Relaxed structures: Pm-3m LaCd(110) on Pnma LaAsTe(001)

6 cells of LaCd(110) on 4 of LaAsTe(001), with [001] along [100]; the film is strained by +1.1% and +1.0% in the plane and −1.0% along its normal. The learned potential PET-MAD placed the film on the substrate, for up to three pairs of terminations. DFT then relaxed up to 6 Å on each side of the interface, with the rest of the substrate held and the rest of the film rigid, and the same atoms of each slab alone.

The interface (40 As, 30 Cd, 70 La and 40 Te atoms), relaxed in r2SCAN+rVV10:
180
Lattice="0 7.8981 0 -16.7335 0 0 0 0 51.2" pbc="T T F"
Te -15.685 3.256 6.867
Te -11.502 3.256 6.867
Te -7.319 3.256 6.867
Te -3.135 3.256 6.867
La -13.588 5.448 7.455
La -9.404 5.448 7.455
La -5.221 5.448 7.455
La -1.038 5.448 7.455
As -13.598 0.599 8.089
As -9.415 0.599 8.089
As -5.231 0.599 8.089
As -1.048 0.599 8.089
As -15.686 7.234 9.001
As -11.503 7.234 9.001
As -7.319 7.234 9.001
As -3.136 7.234 9.001
La -15.687 2.127 10.151
La -11.504 2.127 10.151
La -7.321 2.127 10.151
La -3.137 2.127 10.151
Te -13.595 4.531 10.398
Te -9.412 4.531 10.398
Te -5.228 4.531 10.398
Te -1.045 4.531 10.398
La -15.688 6.134 12.215
La -11.504 6.134 12.215
La -7.321 6.134 12.215
La -3.138 6.134 12.215
Te -13.596 0.729 12.268
Te -9.413 0.729 12.268
Te -5.229 0.729 12.268
Te -1.046 0.729 12.268
As -15.688 3.251 13.43
As -11.504 3.251 13.43
As -7.321 3.251 13.43
As -3.138 3.251 13.43
As -13.596 4.647 14.229
As -9.413 4.647 14.229
As -5.229 4.647 14.229
As -1.046 4.647 14.229
La -13.596 1.764 15.444
La -9.413 1.764 15.444
La -5.229 1.764 15.444
La -1.046 1.764 15.444
Te -15.688 7.169 15.391
Te -11.504 7.169 15.391
Te -7.321 7.169 15.391
Te -3.138 7.169 15.391
Te -15.688 3.22 17.448
Te -11.504 3.22 17.448
Te -7.321 3.22 17.448
Te -3.138 3.22 17.448
La -13.596 5.713 17.395
La -9.413 5.713 17.395
La -5.229 5.713 17.395
La -1.046 5.713 17.395
As -13.596 0.698 18.61
As -9.413 0.698 18.61
As -5.229 0.698 18.61
As -1.046 0.698 18.61
As -15.688 7.2 19.409
As -11.504 7.2 19.409
As -7.321 7.2 19.409
As -3.138 7.2 19.409
La -15.688 2.185 20.624
La -11.504 2.185 20.624
La -7.321 2.185 20.624
La -3.138 2.185 20.624
Te -13.596 4.678 20.571
Te -9.413 4.678 20.571
Te -5.229 4.678 20.571
Te -1.046 4.678 20.571
Te -13.596 0.729 22.628
Te -9.413 0.729 22.628
Te -5.229 0.729 22.628
Te -1.046 0.729 22.628
La -15.688 6.134 22.575
La -11.504 6.134 22.575
La -7.321 6.134 22.575
La -3.138 6.134 22.575
As -15.688 3.251 23.79
As -11.504 3.251 23.79
As -7.321 3.251 23.79
As -3.138 3.251 23.79
As -13.596 4.647 24.589
As -9.413 4.647 24.589
As -5.229 4.647 24.589
As -1.046 4.647 24.589
La -13.596 1.764 25.804
La -9.413 1.764 25.804
La -5.229 1.764 25.804
La -1.046 1.764 25.804
Te -15.688 7.169 25.751
Te -11.504 7.169 25.751
Te -7.321 7.169 25.751
Te -3.138 7.169 25.751
Te -3.144 3.324 27.641
Te -15.669 3.408 27.627
Te -11.509 3.32 27.707
Te -7.319 3.305 27.713
La -5.231 5.711 27.729
La -1.056 5.723 27.729
La -9.386 5.738 27.843
La -13.559 5.809 27.904
As -5.226 0.563 28.917
As -1.14 0.584 28.896
As -9.286 0.626 29.144
As -13.885 0.515 29.295
As -3.14 7.194 29.726
As -7.219 7.214 29.845
As -15.873 7.185 29.868
As -11.058 7.11 30.051
La -15.947 2.292 30.548
La -11.618 2.099 30.648
La -3.161 2.199 30.556
La -7.061 2.259 30.721
Te -13.647 4.573 31.105
Te -5.089 4.765 31.122
Te -9.4 4.332 31.172
Te -1.214 4.73 31.248
La -9.05 7.165 32.484
La -14.376 7.258 32.651
La -3.318 6.989 32.901
Cd -0.626 0.98 33.54
La -3.202 3.212 33.515
Cd -5.861 1.201 33.606
Cd -11.67 4.806 33.561
Cd -11.72 1.296 33.833
Cd -6.189 5.105 33.828
La -14.546 3.111 33.85
Cd -0.408 5.509 33.948
La -8.886 2.992 33.994
Cd -3.367 0.956 35.893
Cd -14.381 0.843 36.125
Cd -3.295 5.333 36.099
Cd -14.614 5.435 36.106
La -11.7 6.918 36.148
Cd -9.059 0.814 36.246
Cd -8.857 5.317 36.259
La -6.158 7.158 36.28
La -6.013 3.152 36.417
La -0.586 3.172 36.429
La -0.573 7.282 36.412
La -11.833 3.222 36.451
Cd -11.701 1.19 39.078
Cd -6.123 1.19 39.078
Cd -0.545 1.19 39.078
La -14.49 3.165 39.078
La -8.912 3.165 39.078
La -3.334 3.165 39.078
Cd -11.701 5.139 39.078
Cd -6.123 5.139 39.078
Cd -0.545 5.139 39.078
La -14.49 7.114 39.078
La -8.912 7.114 39.078
La -3.334 7.114 39.078
La -11.704 3.16 41.739
La -6.127 3.16 41.739
La -0.549 3.16 41.739
La -11.704 7.109 41.739
La -6.127 7.109 41.739
La -0.549 7.109 41.739
Cd -14.491 1.193 41.897
Cd -8.914 1.193 41.897
Cd -3.336 1.193 41.897
Cd -14.491 5.142 41.897
Cd -8.914 5.142 41.897
Cd -3.336 5.142 41.897
Cd -11.695 1.189 44.392
Cd -6.117 1.189 44.392
Cd -0.539 1.189 44.392
Cd -11.695 5.138 44.392
Cd -6.117 5.138 44.392
Cd -0.539 5.138 44.392
La -14.485 3.165 44.52
La -8.907 3.165 44.52
La -3.329 3.165 44.52
La -14.485 7.114 44.52
La -8.907 7.114 44.52
La -3.329 7.114 44.52

The strained slab of Pm-3m LaCd(110) alone (30 Cd and 30 La atoms), relaxed in r2SCAN+rVV10:
60
Lattice="0 7.8981 0 -16.7335 0 0 0 0 24" pbc="T T F"
Cd -11.675 1.237 6.607
Cd -6.097 1.236 6.607
Cd -0.519 1.245 6.607
La -14.461 3.214 6.621
La -8.885 3.214 6.625
La -3.311 3.214 6.623
Cd -11.675 5.191 6.607
Cd -6.097 5.192 6.607
Cd -0.519 5.183 6.607
La -14.466 7.163 6.625
La -8.887 7.163 6.621
La -3.305 7.163 6.623
Cd -14.474 1.243 9.246
Cd -8.896 1.236 9.245
Cd -3.318 1.239 9.246
Cd -14.474 5.184 9.245
Cd -8.896 5.192 9.246
Cd -3.318 5.189 9.246
La -11.68 3.214 9.262
La -6.106 3.214 9.262
La -0.529 3.214 9.266
La -11.686 7.163 9.265
La -6.104 7.163 9.264
La -0.525 7.163 9.261
Cd -11.678 1.239 12.003
Cd -6.1 1.239 12.003
Cd -0.522 1.239 12.003
La -14.466 3.214 12.003
La -8.889 3.214 12.003
La -3.311 3.214 12.003
Cd -11.678 5.189 12.003
Cd -6.1 5.189 12.003
Cd -0.522 5.189 12.003
La -14.466 7.163 12.003
La -8.889 7.163 12.003
La -3.311 7.163 12.003
La -11.681 3.209 14.665
La -6.103 3.209 14.665
La -0.525 3.209 14.665
La -11.681 7.159 14.665
La -6.103 7.159 14.665
La -0.525 7.159 14.665
Cd -14.468 1.242 14.822
Cd -8.89 1.242 14.822
Cd -3.312 1.242 14.822
Cd -14.468 5.191 14.822
Cd -8.89 5.191 14.822
Cd -3.312 5.191 14.822
Cd -11.671 1.238 17.318
Cd -6.093 1.238 17.318
Cd -0.516 1.238 17.318
Cd -11.671 5.187 17.318
Cd -6.093 5.187 17.318
Cd -0.516 5.187 17.318
La -14.462 3.215 17.446
La -8.884 3.215 17.446
La -3.306 3.215 17.446
La -14.462 7.164 17.446
La -8.884 7.164 17.446
La -3.306 7.164 17.446
